Relaxed structures: amorphous Si38Y37B25 oxynitride with 30% N

A learned potential made each cell by melting and quenching, and DFT then relaxed it at 0 K.

A cell of the glass, with its volume free (B11N18O42Si15Y15), relaxed in r2SCAN+rVV10:
101
Lattice="10.8247 0 0 0 10.8247 0 0 0 10.8247" pbc="T T T"
N 1.681 1.478 0.046
B 6.473 3.413 0.143
O 0.517 4.054 0.276
O 8.177 1.12 0.779
O 3.964 9.87 0.755
Y 7.713 5.73 0.858
O 0.888 9.572 1.033
O 7.623 7.889 1.244
O 7.173 3.557 1.277
B 8.014 10.638 1.322
N 9.107 9.783 1.561
Si 1.629 1.494 1.72
N 3.735 6.723 1.702
O 6.734 10.432 1.749
Y 1.886 4.889 1.901
B 3.196 9.895 1.88
Y 5.555 8.48 1.977
B 8.498 8.551 2.077
Si 10.689 10.06 2.126
O 4.79 2.073 2.192
O 2.626 0.292 2.295
O 0.082 0.941 2.251
B 4.615 5.691 2.39
O 5.941 6.111 2.407
B 2.748 7.62 2.423
N 2.172 2.825 2.509
O 1.488 7.16 2.498
O 9.041 5.555 2.578
Y 6.961 1.809 2.818
N 3.236 8.887 2.9
O 9.942 3.128 2.997
N 4.13 4.602 3.142
Si 3.74 2.908 3.157
N 8.791 8.195 3.402
Si 9.028 4.34 3.635
O 0.289 9.565 3.643
Si 10.279 1.704 3.748
O 0.755 5.136 3.758
O 7.511 3.78 4.013
Y 10.68 7.17 3.954
O 6.149 8.517 4.099
N 8.844 1.071 4.291
Y 2.321 10.327 4.461
Si 7.697 8.29 4.612
Y 6.01 5.492 4.721
O 6.105 1.299 4.759
N 0.779 1.36 4.78
N 3.537 2.212 4.789
B 0.325 4.503 4.875
N 9.73 4.672 5.182
O 7.65 6.857 5.436
Si 1.921 2.35 5.582
Si 4.791 1.409 5.714
N 1.361 3.94 5.73
O 4.739 7 5.782
O 7.827 9.413 5.816
Y 9.855 10.451 5.789
Y 7.696 2.522 6.079
O 10.329 7.984 6.059
N 1.936 6.915 6.193
N 4.118 10.68 6.156
Y 5.672 9.009 6.377
O 6.646 4.615 6.577
N 1.561 9.746 6.647
Si 1.711 5.205 6.792
Si 3.537 6.743 6.828
Y 8.934 5.854 6.923
Si 0.928 8.158 6.905
O 5.526 2.174 6.977
N 2.31 1.667 7.147
O 9.218 1.274 7.158
Si 2.798 10.81 7.297
N 3.32 5.155 7.423
O 0.299 5.394 7.615
O 3.882 7.868 8.003
O 8.469 3.789 8.154
Y 5.178 3.991 8.169
B 2.505 2.496 8.322
O 6.145 8.377 8.438
O 0.613 7.886 8.473
Si 9.473 0.96 8.736
O 1.446 3.248 8.809
O 10.333 10.459 8.844
B 5.01 7.861 8.883
O 3.141 10.586 8.884
O 3.687 2.532 9.027
B 8.822 4.529 9.141
O 7.89 0.828 9.268
O 10.087 2.154 9.678
Y 0.749 5.904 9.653
N 9.16 5.611 9.82
Y 1.289 9.59 9.766
O 4.84 7.254 10.134
Si 0.711 2.72 10.189
O 6.111 4.459 10.196
B 7.467 1.321 10.431
O 6.259 2.06 10.448
O 2.886 5.21 10.535
O 2.153 7.606 10.469
Y 4.002 1.107 10.637
Si 3.428 6.699 10.812

A cell of the glass, with its volume free (B9N18O41Si16Y15), relaxed in r2SCAN+rVV10:
99
Lattice="10.7869 0 0 0 10.7869 0 0 0 10.7869" pbc="T T T"
Y 3.414 2.774 0.136
O 2.768 9.553 0.08
B 7.619 8.937 0.237
N 1.052 3.425 0.412
O 4.654 6.926 0.357
Si 3.058 6.364 0.509
O 6.47 1.202 0.782
O 3.496 4.819 0.798
Y 9.739 4.718 0.864
B 1.972 10.281 0.881
B 0.182 2.573 0.956
Y 4.748 10.141 0.986
Y 5.968 4.981 1.067
O 0.687 9.777 1.157
N 2.576 0.676 1.5
N 9.775 2.211 1.466
O 7.018 9.34 1.467
N 4.987 3.168 1.968
O 7.958 5.31 2.147
N 2.556 6.872 2.119
Si 5.983 1.848 2.232
O 4.554 8.744 2.544
N 10.447 6.015 2.642
Si 0.083 9.743 2.649
O 9.245 10.048 2.591
O 5.163 0.575 2.844
Si 7.827 9.241 2.874
O 4.944 5.996 2.961
Si 2.082 0.999 3.074
Y 3.422 4.372 3.053
Si 1.117 6.793 3.099
Si 4.028 7.356 3.052
Si 8.831 6.176 3.186
O 8.278 7.725 3.188
O 0.547 0.39 3.343
O 7.171 2.001 3.347
O 1.898 2.619 3.561
N 0.688 8.456 3.601
Y 9.252 1.657 3.683
O 7.095 9.689 4.201
O 1.732 5.735 4.27
N 2.975 0.663 4.508
O 3.674 7.475 4.673
O 8.642 5.833 4.754
Y 5.736 0.483 4.93
Si 2.551 2.214 5.125
O 9.718 3.094 5.151
N 3.745 3.374 5.268
Si 0.396 8.797 5.302
O 9.733 9.674 5.26
Y 10.674 5.119 5.461
B 2.906 10.311 5.454
Y 7.945 7.789 5.649
O 7.993 0.832 5.836
N 4.174 9.887 5.895
O 10.782 7.413 5.999
O 5.921 7.736 6.007
Si 4.428 8.25 5.991
N 1.531 9.909 5.972
Y 3.201 5.661 6.178
O 1.452 1.929 6.273
B 4.703 3.398 6.371
Si 9.03 10.526 6.516
N 5.109 4.64 6.86
Si 1.033 0.478 7.046
O 5.151 2.146 6.965
O 1.496 4.834 6.995
Y 8.778 2.568 7.067
O 3.528 7.568 7.182
O 8.283 9.336 7.312
N 10.158 0.636 7.375
O 9.732 4.707 7.419
O 8.336 6.642 7.533
B 8.543 5.331 7.718
N 2.139 0.248 8.3
N 7.546 4.438 8.301
Si 5.797 4.772 8.386
B 2.872 1.334 8.737
O 7.031 1.546 8.727
Si 5.494 2.091 8.66
Y 2.727 8.875 8.771
O 2.427 2.625 8.883
Y 0.844 4.227 8.89
O 5.594 6.287 8.908
Y 9.097 8.131 8.965
O 0.514 8.197 9.167
O 4.247 1.13 9.298
O 9.348 3.063 9.333
N 5.223 3.576 9.461
B 8.169 3.823 9.467
O 4.944 8.93 9.562
B 0.764 6.974 9.752
O 10.422 6.11 9.947
Si 5.659 7.54 9.921
N 2.089 6.51 9.957
N 7.271 7.71 10.413
O 8.538 9.795 10.465
Y 8.35 1.244 10.561
O 7.75 4.01 10.737

A cell of the glass, with its volume free (B10N17O42Si15Y15), relaxed in r2SCAN+rVV10:
99
Lattice="10.7418 0 0 0 10.7418 0 0 0 10.7418" pbc="T T T"
O 9.854 8.313 0.048
Si 5.355 3.227 0.094
O 1.566 4.955 0.23
O 1.647 7.474 0.197
O 10.52 0.512 0.268
O 4.511 4.535 0.448
O 0.731 2.899 0.895
O 4.028 7.41 0.961
N 2.449 1.261 1.237
B 7.792 2.822 1.227
B 1.105 4.215 1.233
N 6.392 2.751 1.346
Y 5.944 6.317 1.329
Si 2.533 7.593 1.573
O 4.697 10.498 1.619
B 1.295 1.924 1.761
O 7.9 5.454 1.87
Y 9.481 0.712 2.128
N 2.141 9.21 2.055
Si 3.189 10.669 2.062
N 8.649 2.863 2.403
O 0.819 4.619 2.496
O 7.325 10.67 2.582
O 6.514 8.301 2.716
O 2.23 6.587 2.783
O 0.744 1.72 2.965
Si 8.431 4.455 3.013
B 6.529 9.639 2.996
B 1.635 5.409 3.385
O 5.08 5.743 3.366
B 2.096 9.443 3.53
Y 6.568 1.854 3.573
O 10.069 10.187 3.632
N 2.976 10.563 3.75
O 2.696 4.415 3.87
O 9.455 5.237 3.996
O 7.225 4.068 4.165
O 5.673 9.93 4.155
Si 4.069 5.06 4.436
O 1.35 8.809 4.503
O 0.94 5.762 4.635
Y 5.562 7.649 4.636
Si 4.271 10.618 4.849
N 4.784 1.495 4.889
Y 1.087 2.523 5.014
B 10.356 5.556 4.996
Si 0.111 9.9 4.974
O 4.711 3.888 5.428
B 7.211 4.683 5.404
O 3.861 6.314 5.499
O 0.984 0.401 5.63
B 4.198 2.523 5.639
O 6.893 5.989 5.636
O 9.818 2.758 5.72
O 7.576 1.335 5.794
N 3.806 9.533 6.092
N 9.89 9.212 6.168
Si 8.425 2.562 6.44
N 10 5.732 6.366
N 3.11 2.287 6.539
O 7.466 3.917 6.512
Y 2.029 7.453 6.655
N 6.356 8.338 6.71
Y 8.532 7.417 6.872
O 1.216 3.873 7.072
Si 4.785 8.776 7.335
Y 7.185 10.474 7.343
Y 5.244 5.712 7.39
Y 2.364 0.251 7.528
Si 0.204 5.099 7.64
Si 10.306 9.799 7.71
Si 2.607 3.299 7.814
N 3.874 7.507 7.994
O 0.038 0.583 8.105
O 8.504 2.266 8.092
O 1.053 9.119 8.119
O 3.62 4.493 8.219
O 5.137 10.099 8.263
N 1.146 6.293 8.387
N 8.859 9.37 8.493
O 10.15 4.373 8.899
N 2.131 2.269 9.098
N 8.411 6.817 9.204
O 6.982 0.762 9.399
Si 7.473 2.279 9.379
O 6.283 3.361 9.416
B 7.131 6.405 9.403
Y 10.557 2.241 9.532
N 5.868 6.153 9.582
Y 3.234 6.099 9.82
O 2.927 10.593 9.828
Si 8.509 8.456 9.878
Y 10.585 6.206 10.223
Si 2.946 1.436 10.315
O 4.512 1.863 10.389
Y 5.514 10.228 10.415
Y 0.948 9.547 10.487
O 7.131 8.816 10.625
O 8.458 2.599 10.679

A cell of the glass, with its volume free (B11N18O42Si15Y15), relaxed in r2SCAN+rVV10:
101
Lattice="10.8207 0 0 0 10.8207 0 0 0 10.8207" pbc="T T T"
O 5.488 5.03 0.141
O 1.924 1.798 0.242
N 7.746 8.38 0.194
Si 3.319 2.709 0.324
Y 1.126 5.317 0.41
O 5.909 10.053 0.404
O 10.462 0.973 0.47
B 7.264 9.648 0.502
N 1.842 9.73 0.638
B 9.064 3.125 0.738
O 5.074 7.58 0.692
O 10.357 3.576 0.842
O 8.041 10.778 0.804
Y 6.516 1.701 0.901
B 0.721 8.797 0.905
N 10.226 9.197 0.962
Si 4.648 6.059 1.152
O 3.083 6 1.307
O 0.889 7.447 1.319
Si 9.643 10.667 1.3
Y 9.252 7.256 1.548
O 8.314 2.81 1.882
O 3.267 3.056 1.904
B 2.338 10.085 1.993
Y 1.046 2.284 2.4
O 5.343 5.651 2.572
N 3.079 8.946 2.624
N 2.002 0.35 2.806
O 9.508 0.387 2.876
O 1.224 4.759 2.876
N 5.898 1.535 3.031
B 4.347 9.074 2.953
N 7.751 6.087 3.111
O 8.532 9.016 3.093
B 6.56 5.337 3.18
Y 1.589 7.11 3.37
N 5.491 9.427 3.508
B 8.548 10.306 3.544
Y 4.456 3.074 3.717
O 10.238 6.583 3.725
B 2.032 4.386 3.891
Y 8.011 2.33 4.044
O 6.417 4.214 4.024
Si 5.958 0.183 4.09
O 3.043 5.368 4.276
Si 8.98 5.755 4.328
N 2.098 3.05 4.387
N 7.625 0.023 4.464
Y 7.134 8.136 4.519
Y 2.629 10.126 4.697
O 0.716 8.915 4.806
N 9.194 4.153 4.899
O 3.166 7.862 4.944
Si 3.772 6.448 5.352
O 5.384 6.466 5.37
N 4.912 0.484 5.475
O 8.216 6.468 5.642
Si 2.333 2.718 6.042
O 6.7 2.65 6.104
O 9.109 8.806 6.052
B 9.3 3.69 6.239
Y 6.729 4.935 6.222
Si 10.753 8.721 6.197
N 4.01 2.96 6.416
Si 5.301 1.837 6.491
N 1.58 1.199 6.554
N 9.57 2.325 6.649
O 6.865 8.877 6.701
O 3.15 6.05 6.77
B 8.161 8.633 7.028
N 1.319 3.647 7.102
O 0.433 7.441 7.072
O 2.84 9.656 7.065
O 0.18 9.972 7.216
Si 0.299 2.298 7.305
O 8.75 4.456 7.375
Y 5.086 9.95 7.547
Si 1.615 10.648 7.548
O 5.819 1.142 7.934
Y 3.166 4.388 8.209
Y 2.536 7.525 8.225
Y 7.829 2.549 8.27
O 8.547 8.157 8.293
O 5.987 4.183 8.373
Y 10.134 6.035 8.404
O 0.096 1.93 8.921
O 4.437 6.261 8.943
O 1.448 5.948 9.109
O 6.008 8.594 9.138
O 7.163 6.258 9.248
N 1.647 10.706 9.255
Si 5.749 5.43 9.399
Si 7.445 7.837 9.499
N 3.661 9.296 9.658
Si 0.797 1.083 10.13
B 2.459 9.896 10.167
O 2.796 3.954 10.269
O 8.304 2.824 10.378
O 9.899 6.177 10.491
Si 5.015 8.822 10.498
O 4.669 2.025 10.67

A cell of the glass, with its volume free (B9N18O41Si16Y15), relaxed in r2SCAN+rVV10:
99
Lattice="10.8176 0 0 0 10.8176 0 0 0 10.8176" pbc="T T T"
B 8.62 0.662 0.117
N 9.308 1.975 0.248
O 0.385 6.835 0.247
O 3.517 6.992 0.601
Si 8.215 4.659 0.842
Y 0.44 0.246 0.881
N 6.701 3.793 0.909
N 7.981 6.301 0.853
O 9.099 10.436 0.875
O 2.654 4.686 0.957
Y 5.773 7.209 1.313
Y 2.996 2.618 1.394
O 1.535 9.269 1.351
B 9.81 2.629 1.594
B 0.328 6.762 1.623
O 9.282 3.899 1.843
Si 2.928 6.031 1.811
B 8.576 7.071 1.876
B 6.093 3.483 2.239
N 7.752 8.193 2.242
N 10.742 1.972 2.423
N 4.989 2.543 2.378
O 1.535 6.681 2.38
N 9.946 6.756 2.424
O 4.822 8.933 2.558
O 2.141 0.709 2.827
O 4.188 5.874 2.788
Y 5.599 0.616 3.076
Y 2.171 9.359 3.33
O 2.233 3.194 3.447
N 6.503 4.169 3.392
Si 1.221 1.92 3.531
O 7.59 10.466 3.716
Si 7.692 8.796 3.777
Si 9.987 6.133 4.026
Si 4.786 8.743 4.184
Y 4.215 4.143 4.295
O 8.423 5.9 4.417
O 0.053 4.814 4.461
N 0.322 9.69 4.545
O 4.397 10.333 4.542
Si 7.205 4.802 4.704
O 3.464 7.993 4.73
B 10.322 8.561 4.738
N 6.32 8.302 4.754
O 8.938 8.612 4.798
O 10.807 7.272 4.925
O 6.485 1.387 5.051
O 2.378 5.479 5.093
Si 7.787 0.418 5.219
N 1.037 1.509 5.297
B 1.133 5.06 5.409
N 9.283 0.992 5.526
Si 10.726 0.123 5.614
O 5.906 5.333 5.64
O 3.793 2.292 5.657
O 7.925 3.879 5.889
Y 9.911 3.111 6.183
Si 2.44 1.679 6.303
Si 6.494 8.632 6.447
O 7.224 10.149 6.391
Y 5.067 0.411 6.489
Y 2.932 7.11 6.697
N 0.723 4.757 6.758
O 2.916 0.329 7.077
O 7.393 7.458 7.119
O 0.016 10.217 7.101
N 5.055 8.836 7.272
O 3.395 4.954 7.564
Y 6.867 4.976 7.552
O 2.112 2.578 7.683
Si 1.945 4.215 7.755
O 8.852 5.892 7.81
B 8.6 7.253 7.772
O 1.127 7.852 8.077
O 9.752 2.788 8.3
Si 10.796 9.079 8.264
N 9.356 8.185 8.52
O 5.606 0.918 8.555
O 3.68 7.303 8.835
Si 4.811 8.576 8.99
Y 10.571 5.903 9.14
Y 3.39 1.038 9.198
B 6.792 1.214 9.209
N 7.157 2.684 9.196
O 1.546 4.634 9.281
O 5.802 4.979 9.482
Si 8.869 2.852 9.62
O 3.742 9.732 9.579
O 0.402 9.796 9.663
Y 3.635 5.312 9.812
N 7.599 0.327 9.965
O 8.952 4.433 10.147
N 6.006 8.213 10.114
O 4.452 2.931 10.234
Si 5.996 3.502 10.206
Y 2.084 8.421 10.293
Y 8.063 8.91 10.401
O 2.073 1.329 10.769

A cell of the glass, with its volume free (B11N18O42Si15Y15), relaxed in r2SCAN+rVV10:
101
Lattice="10.8145 0 0 0 10.8145 0 0 0 10.8145" pbc="T T T"
O 6.172 7.696 0.029
O 8.619 9.362 0.097
O 4.455 9.529 0.545
Y 9.953 7.791 0.642
N 2.989 2.088 0.936
O 10.048 3.873 0.85
N 2.358 5.427 0.951
O 10.301 1.074 1.095
Y 6.753 5.779 1.202
Si 5.424 8.436 1.227
O 1.612 0.062 1.493
Y 8.259 0.275 1.523
O 2.179 8.197 1.554
B 0.138 10.799 1.637
O 6.147 1.415 1.726
B 2.667 1.038 1.797
O 8.043 2.674 1.837
B 6.631 2.662 1.975
Si 1.829 6.652 1.972
O 0.198 6.678 2.201
O 8.106 7.529 2.19
O 6.518 9.353 2.186
Si 9.241 3.727 2.279
Y 3.444 3.899 2.275
O 5.115 7.247 2.33
N 10.404 9.7 2.268
N 5.858 3.79 2.454
O 8.564 5.067 2.795
O 3.282 0.633 2.95
B 7.462 8.48 2.894
Y 5.392 0.273 3.401
O 10.059 2.957 3.495
Y 1.681 9.562 3.45
N 2.481 6.283 3.575
O 7.796 0.352 3.766
B 5.679 3.468 3.862
N 2.062 3.17 4.03
Y 9.59 6.803 3.999
B 1.482 5.644 4.243
N 7.744 8.715 4.256
Y 4.445 7.066 4.438
O 6.584 2.619 4.528
N 4.443 3.79 4.543
O 4.053 9.263 4.495
B 8.189 10.064 4.535
Si 0.488 3.421 4.596
N 0.357 5.129 4.711
B 3.163 3.171 4.929
O 0.796 0.108 5.059
N 0.352 8.305 5.119
Y 8.672 1.908 5.337
O 5.21 0.56 5.553
O 5.994 6.237 5.667
Si 10.556 9.842 5.697
N 8.961 10.338 5.706
O 10.794 2.566 5.904
Si 4.422 10 5.985
N 8.879 6.463 6.122
O 3.146 2.589 6.217
B 8.426 5.263 6.338
Y 5.353 2.647 6.446
B 0.758 8.133 6.51
Y 7.571 8.191 6.542
N 7.939 4.016 6.563
O 5.456 8.991 6.693
O 3.1 10.315 6.791
Y 1.721 1.091 6.913
O 3.842 6.701 6.871
O 1.407 7.124 7.137
Si 5.376 6.123 7.155
N 0.336 9.336 7.272
O 7.978 1.676 7.559
O 5.033 4.653 7.784
Si 8.067 3.343 8.092
Si 2.73 7.013 8.054
O 6.274 6.986 8.146
O 7.747 9.306 8.453
O 5.623 0.384 8.598
B 0.069 9.501 8.647
Si 6.865 1.319 8.917
N 6.527 3 8.866
O 3.295 8.258 8.934
O 2.567 5.721 9.009
Y 5.527 8.929 9.018
O 10.037 10.603 8.953
N 9.32 3.717 9.12
N 1.789 0.973 9.336
O 3.925 2.893 9.31
Si 5.179 3.935 9.312
Si 8.534 10.179 9.534
O 0.47 8.747 9.72
Y 10.454 1.884 9.941
O 1.489 3.516 9.966
N 7.975 0.862 10.077
Si 2.623 2.247 10.09
O 0.178 5.765 10.123
Si 9.637 4.828 10.325
Si 1.706 5.133 10.259
Y 2.395 9.624 10.49
O 5.37 4.827 10.594
O 8.569 5.941 10.765
